Relaxed structures: La3Cu on amorphous HfO2

The learned potential PET-MAD made the oxide and the electrode by melting and quenching. DFT then relaxed the atoms toward forces of 0.1 eV/Å.

A periodic stack of oxide and electrode (Cu10Hf42La30O84), relaxed in r2SCAN:
166
Lattice="10.5 0 0 0 10.5 0 0 0 24.761" pbc="T T T"
O 3.236 4.054 0.147
O 1.467 6.252 0.229
Hf 5.479 10.489 0.428
Hf 6.218 3.098 0.592
O 8.232 3.657 0.632
O 1.411 8.783 0.655
Hf 5.768 7.111 0.776
O 4.204 8.868 0.766
O 6.916 8.977 0.814
O 4.54 1.859 0.992
O 1.907 1.016 1.082
O 3.893 6.395 1.075
O 9.496 8.352 1.169
Hf 10.222 3.482 1.254
Hf 0.032 10.23 1.284
O 9.877 5.488 1.36
O 7.459 6.387 1.775
Hf 0.516 7.141 1.882
O 5.422 4.349 2.126
O 10.154 1.717 2.162
Hf 3.413 4.662 2.182
O 1.462 3.637 2.393
O 8.632 10.307 2.515
O 5.499 10.46 2.507
O 6.894 2.366 2.556
Hf 7.87 8.437 2.653
Hf 3.978 9.012 2.899
O 5.657 7.822 2.97
O 2.257 7.903 2.976
Hf 1.905 1.624 3.097
Hf 7.135 4.617 3.218
O 0.885 10.278 3.191
Hf 8.534 1.518 3.52
O 3.598 2.945 3.515
O 9.033 3.672 3.47
O 1.009 5.882 3.507
Hf 5.259 1.632 3.74
O 9.687 7.883 3.651
O 3.445 0.329 3.814
O 3.805 5.608 3.885
Hf 0.356 4.24 4.514
O 7.314 6.087 4.518
O 0.939 2.316 4.712
O 5.986 3.688 4.658
O 7.519 8.687 4.689
O 6.903 1.011 4.765
Hf 2.383 6.811 4.789
O 3.899 8.353 4.894
Hf 0.144 9.486 4.875
O 9.39 0.594 5.148
Hf 5.845 7.551 5.331
Hf 4.074 4.047 5.44
Hf 8.971 7.168 5.61
O 2.094 4.859 5.652
O 9.594 5.226 5.746
O 0.717 7.594 5.735
O 4.296 1.804 5.795
O 1.661 10.174 5.947
Hf 3.719 10.274 6.03
O 4.935 5.845 6.17
Hf 7.647 10.362 6.312
O 5.683 9.448 6.352
O 9.28 9.048 6.578
La 7.238 4.487 6.769
O 7.285 7.087 6.832
La 0.364 1.718 7.08
La 0.633 5.27 7.72
Cu 7.99 1.975 8.037
La 1.002 8.692 8.058
La 4.511 2.118 8.357
La 4.305 5.869 8.529
La 4.807 9.477 8.91
La 8.058 7.579 9.023
Cu 9.733 3.105 9.598
Cu 1.621 3.765 9.79
La 7.047 4.208 10.306
La 7.995 0.674 10.434
Cu 10.09 5.445 10.519
La 1.292 0.998 10.694
Cu 3.784 3.696 10.682
Cu 2.681 9.016 10.885
La 2.432 6.291 11.505
La 5.423 7.684 11.931
La 9.944 8.066 11.92
La 4.571 1.017 11.999
La 0.606 3.558 12.676
La 7.768 6.041 13.027
La 8.211 2.738 13.347
La 4.744 4.171 13.299
La 2.755 9.061 13.886
La 6.759 10.177 13.945
La 10.181 0.16 14.257
Cu 3.552 6.474 14.808
Cu 2.275 4.38 14.974
Cu 8.468 8.065 14.991
La 0.418 6.537 15.415
La 3.193 1.698 15.614
Cu 8.275 5.518 15.771
La 5.801 7.687 16.264
La 6.729 3.021 16.599
La 10.315 3.538 16.979
La 9.186 9.888 17.236
La 3.526 4.979 17.608
La 2.758 9.032 17.644
O 2.9 0.941 17.907
O 6.251 4.888 18.206
Hf 8.097 6.042 18.336
O 6.941 7.758 18.388
O 5.223 9.99 18.367
O 9.676 1.684 18.535
Hf 4.603 1.333 18.923
O 6.698 2.149 18.922
O 1.478 3.252 18.864
Hf 1.119 1.136 19.04
O 9.567 7.385 18.984
O 9.414 4.604 19.267
O 8.15 10.055 19.486
O 4.301 3.362 19.644
Hf 0.506 5.982 19.6
Hf 6.312 9.032 19.728
O 2.716 5.613 19.935
Hf 8.405 1.5 20.087
Hf 6.134 4.097 20.054
O 3.083 9.305 20.13
O 2.687 1.497 20.448
O 7.451 5.671 20.394
O 0.082 0.171 20.584
Hf 2.488 3.627 20.585
O 1.058 7.65 20.627
Hf 9.757 8.717 20.587
O 5.192 7.763 20.842
O 5.256 0.558 20.938
Hf 3.118 7.426 20.978
O 7.251 2.864 21.252
O 7.763 8.329 21.343
O 0.825 4.657 21.37
O 9.8 2.506 21.452
Hf 9.131 4.524 21.481
O 5.155 5.168 21.523
Hf 3.3 0.017 21.769
Hf 6.64 6.776 22.042
O 8.155 0.571 22.075
Hf 10.307 0.821 22.56
Hf 6.295 1.364 22.57
O 2.888 3.474 22.591
O 9.944 9.198 22.573
O 7.639 5.086 22.744
O 2.927 8.727 22.66
O 2.816 6.176 22.812
O 1.774 0.875 22.928
O 6.246 9.817 23.255
O 5.491 3.096 23.398
Hf 1.367 4.837 23.436
Hf 4.518 4.925 23.389
O 9.925 5.222 23.376
O 4.274 0.763 23.476
O 5.079 7.023 23.552
Hf 8.146 9.336 23.624
O 7.687 7.36 23.827
O 9.533 0.359 24.414
Hf 2.861 2.042 24.388
O 0.802 3.072 24.377
Hf 2.824 7.711 24.428
O 6.915 1.319 24.589
Hf 8.34 5.595 24.631
O 6.149 5.158 24.719

A periodic stack of oxide and electrode (Cu10Hf42La30O84), relaxed in r2SCAN:
166
Lattice="10.5 0 0 0 10.5 0 0 0 25.0728" pbc="T T T"
O 6.576 5.981 0.073
O 7.11 8.99 0.141
O 9.373 0.284 0.157
O 3.976 8.877 0.164
O 5.445 3.626 0.3
O 2.953 4.293 0.266
O 1.297 8.914 0.319
Hf 0.811 4.184 0.361
Hf 1.124 0.443 0.542
Hf 7.743 4.136 0.748
O 9.346 7.696 0.667
Hf 4.544 5.637 0.849
Hf 3.668 2.492 1.042
O 5.316 0.817 1.103
O 2.887 6.88 1.232
Hf 7.48 7.33 1.443
O 9.548 3.228 1.61
Hf 0.757 7.195 1.598
O 1.688 2.744 1.802
Hf 8.739 1.303 1.954
O 5.424 7.333 1.973
O 0.596 5.242 2.138
O 2.368 10.383 2.15
Hf 3.47 8.666 2.193
O 0.026 0.514 2.33
O 7.981 5.492 2.266
O 7.154 2.696 2.361
O 4.808 4.961 2.795
O 7.545 0.057 3.034
O 4.021 2.252 2.983
Hf 5.702 1.034 3.151
O 10.223 7.875 3.221
Hf 0.494 3.405 3.397
O 4.647 9.835 3.432
O 7.535 7.768 3.465
Hf 0.895 9.671 3.564
O 9.24 2.124 3.886
Hf 5.634 6.626 3.972
O 3.74 7.555 4.034
Hf 7.753 3.562 4.272
O 2.116 4.524 4.294
Hf 4.015 3.823 4.363
Hf 9.168 6.548 4.397
O 9.647 4.553 4.53
O 5.853 2.788 4.595
O 9.737 9.983 4.799
O 7.223 5.491 4.877
Hf 7.676 9.399 4.941
O 0.972 2.151 5.004
O 2.262 10.055 4.989
O 6.064 0.228 5.202
Hf 2.438 6.388 5.316
O 4.516 5.498 5.369
Hf 4.218 9.249 5.423
O 0.473 6.695 5.533
O 5.935 8.077 5.497
Hf 9.544 1.31 5.921
O 8.545 7.737 5.924
O 7.863 2.549 6.021
O 3.792 2.701 6.116
Hf 2.241 1.26 6.329
Hf 5.681 1.794 6.494
O 3.003 7.948 6.524
O 8.23 10.381 6.722
O 4.093 0.26 6.81
O 0.545 0.313 7.089
La 0.104 4.495 7.17
La 0.025 8.497 7.174
La 6.946 6.411 7.314
La 3.397 3.755 8.548
La 3.273 6.903 8.701
La 7.586 10.489 9.007
Cu 5.846 2.395 9.094
La 3.94 0.042 9.277
La 0.708 1.286 9.348
Cu 5.789 8.18 9.561
Cu 8.045 7.359 9.987
La 10.406 5.734 10.198
La 8.313 3.574 10.385
Cu 1.857 8.386 10.58
La 5.647 5.674 11.304
Cu 2.713 6.125 11.488
La 9.841 9.278 11.509
La 1.812 3.337 11.605
Cu 4.171 8.406 11.559
Cu 6.729 8.923 11.704
Cu 2.466 10.333 11.917
La 5.061 1.639 12.093
Cu 7.709 0.725 12.164
Cu 9.877 1.736 12.563
La 8.084 6.64 13.539
La 1.887 7.608 13.714
La 5.226 9.762 14.041
La 7.639 3.329 14.111
La 3.856 4.032 14.262
La 1.66 0.853 14.416
La 0.321 4.067 14.546
La 8.686 10.031 14.863
La 5.816 6.258 15.91
La 4.653 1.74 16.495
La 9.989 6.228 17.067
O 9.099 10.131 17.394
La 7.028 4.015 17.496
La 9.76 1.938 17.681
La 3.173 8.75 17.657
La 2.543 4.267 18.05
O 1.175 7.789 18.123
La 6.82 9.317 18.107
O 1.422 0.033 18.19
Hf 10.32 9.23 18.715
O 3.439 6.413 18.841
O 3.577 2.327 18.883
O 0.847 2.784 19.155
O 7.83 1.815 19.251
O 0.423 5.557 19.368
Hf 5.375 6.122 19.559
O 5.237 8.164 19.664
Hf 2.027 1.155 19.818
Hf 5.416 1.858 19.757
O 5.994 3.96 19.813
O 8.414 9.027 19.904
Hf 1.861 6.823 20.089
Hf 8.874 6.87 20.055
O 2.653 8.895 20.287
O 10.419 0.159 20.365
O 6.253 10.464 20.441
O 0.129 7.955 20.526
Hf 8.211 0.485 20.74
O 2.373 4.823 20.684
O 3.912 0.873 20.939
Hf 0.46 3.915 20.866
O 7.06 6.287 20.907
Hf 7.657 4.001 21.045
Hf 4.591 9.378 21.136
O 1.673 2.377 21.531
O 9.415 5.318 21.535
O 4.656 5.91 21.536
O 6.75 2.197 21.63
O 9.298 2.649 21.671
Hf 1.095 9.404 21.751
O 2.104 6.989 22.224
Hf 3.074 4.994 22.568
Hf 2.797 1.189 22.717
O 8.512 10.497 22.729
O 6.753 4.517 22.839
O 5.573 8.555 22.769
O 2.956 9.473 22.831
O 3.987 3.202 22.862
O 0.999 4.566 22.948
Hf 6.195 6.553 22.874
O 8.171 7.248 23.228
O 0.048 8.231 23.212
O 0.754 0.354 23.289
O 5.096 0.849 23.321
Hf 10.034 6.169 23.31
Hf 5.899 2.721 23.426
Hf 9.51 1.683 23.486
O 4.138 6.321 23.954
Hf 2.537 7.802 24.142
Hf 8.927 9.002 24.144
O 7.795 2.412 24.495
O 0.438 2.373 24.64
Hf 5.447 9.943 24.636
O 9.315 4.867 24.677
O 1.072 6.298 24.729
O 2.859 1.212 24.838

A periodic stack of oxide and electrode (Cu10Hf42La30O84), relaxed in r2SCAN:
166
Lattice="10.5 0 0 0 10.5 0 0 0 25.3027" pbc="T T T"
O 7.016 8.378 0.035
Hf 8.695 9.243 -0.001
Hf 5.152 2.058 0.104
Hf 5.49 7.017 0.166
O 1.223 10.49 0.469
O 2.147 7.702 0.732
O 3.907 0.628 0.895
O 1.187 5.131 0.915
O 9.881 7.852 0.968
O 4.208 3.498 1.254
O 6.74 5.708 1.282
O 1.578 2.409 1.358
O 4.706 8.491 1.402
O 6.324 1.318 1.554
O 9.637 2.164 1.616
O 3.871 6.038 1.564
O 9.09 4.824 1.684
O 8.765 9.968 1.948
Hf 0.374 3.843 2.196
Hf 2.084 0.656 2.352
Hf 5.053 10.184 2.539
Hf 8.062 1.335 2.607
Hf 3.064 7.692 2.604
Hf 9.891 8.498 2.924
Hf 4.1 4.567 3.025
Hf 7.635 5.287 3.155
O 1.077 7.296 3.252
O 0.753 9.938 3.308
O 7.732 3.28 3.478
O 2.068 4.242 3.452
O 3.713 0.678 3.663
O 8.557 7.026 3.674
O 6.743 0.038 3.764
O 5.701 5.504 3.842
O 4.337 8.749 3.931
O 1.264 1.724 3.952
O 10.199 4.52 4.112
O 3.253 6.291 4.291
O 8.999 1.286 4.433
O 4.199 3.231 4.556
Hf 1.19 5.881 4.715
O 9.29 9.221 4.827
Hf 0.251 0.3 5.205
Hf 2.189 2.932 5.237
Hf 9.008 3.281 5.271
Hf 3.779 10.026 5.541
Hf 7.613 0.188 5.667
Hf 4.819 6.422 5.707
Hf 8.533 7.385 5.742
O 0.052 6.885 6.003
O 5.578 0.403 6.148
O 0.279 2.389 6.094
O 6.687 6.683 6.089
O 1.829 9.866 6.056
O 7.336 2.381 6.25
Hf 5.262 2.502 6.214
O 1.884 4.689 6.235
O 3.295 1.658 6.363
O 4.21 8.232 6.451
O 4.961 4.589 6.616
O 7.551 8.97 6.687
O 9.438 0.322 6.858
La 7.152 4.906 7.746
La 0.133 5.574 8.072
La 2.484 8.386 8.275
La 5.696 9.224 8.342
La 9.716 2.15 8.43
La 3.352 4.468 8.526
La 9.244 9.18 8.547
La 2.939 1.28 8.764
Cu 5.007 6.476 9.584
La 6.229 2.146 10.066
La 7.739 6.864 10.44
Cu 0.573 7.816 10.601
Cu 8.562 3.702 10.723
Cu 1.615 10.056 10.764
Cu 6.454 9.902 11.445
La 3.796 8.095 11.585
La 9.431 10.146 11.567
La 3.323 4.987 11.807
La 0.587 2.354 12.094
La 10.442 5.525 12.116
La 3.718 1.127 12.282
La 6.321 5.196 12.459
La 7.312 1.972 13.432
La 1.699 8.693 13.942
La 8.816 8.236 14.01
Cu 4.001 6.677 14.325
La 5.778 8.962 14.294
Cu 1.784 5.629 14.483
Cu 1.136 3.304 14.669
La 8.815 4.438 15.02
La 3.898 3.824 15.116
Cu 6.249 6.292 15.325
La 10.416 0.726 15.509
Cu 10.482 6.573 15.561
La 3.415 0.38 16.452
La 7.276 0.852 16.996
La 2.572 7.257 17.242
La 8.411 7.439 17.545
La 5.963 4.336 17.556
La 0.618 3.922 17.844
O 1.481 1.217 17.942
O 0.087 8.046 18.374
O 2.757 9.331 18.475
O 4.468 0.759 18.837
Hf 0.786 9.91 18.817
O 9.423 5.554 18.96
O 7.23 0.708 19.225
O 1.669 5.835 19.165
O 4.524 3.267 19.294
Hf 2.852 1.928 19.387
O 7.119 3.342 19.38
O 4.086 7.224 19.439
O 6.425 8.458 19.485
O 9.909 2.879 19.614
Hf 3.527 5.006 19.605
Hf 4.497 9.272 19.603
Hf 0.176 6.885 20.044
O 9.703 10.433 19.984
Hf 5.943 6.559 20.104
Hf 5.825 1.961 20.242
Hf 8.561 4.318 20.281
O 1.592 0.67 20.537
Hf 7.801 9.744 20.583
O 8.811 7.86 20.715
O 1.111 8.508 20.757
O 5.814 0.015 21.071
Hf 10.197 1.58 21.117
O 3.846 1.945 21.243
O 4.593 5.282 21.355
O 7.212 5.557 21.459
O 3.744 9.185 21.49
O 9.977 5.695 21.629
O 1.238 3.172 21.702
O 8.401 0.732 21.938
O 9.077 3.195 22.038
O 6.383 2.88 22.06
Hf 1.884 9.645 22.153
O 6.986 8.626 22.405
Hf 8.363 7.064 22.586
Hf 2.636 2.107 22.785
Hf 5.63 4.633 22.907
Hf 5.295 9.751 22.899
O 0.777 0.886 22.982
Hf 0.169 4.308 23.074
Hf 7.842 2 23.396
O 3.321 0.261 23.504
O 1.649 5.623 23.725
O 9.576 8.275 23.708
O 1.682 8.546 23.757
O 4.06 3.168 23.861
O 6.914 6.029 23.915
O 6.096 0.828 23.955
O 9.495 5.801 24.15
O 4.529 8.418 24.181
O 1.512 3.108 24.284
O 4.444 5.62 24.335
O 9.375 3.242 24.443
O 8.895 0.686 24.673
O 6.721 3.39 24.67
Hf 0.65 7.112 24.792
Hf 0.238 1.631 25.166
Hf 2.892 4.616 25.177
Hf 8.099 4.834 25.262
Hf 2.99 9.381 25.293
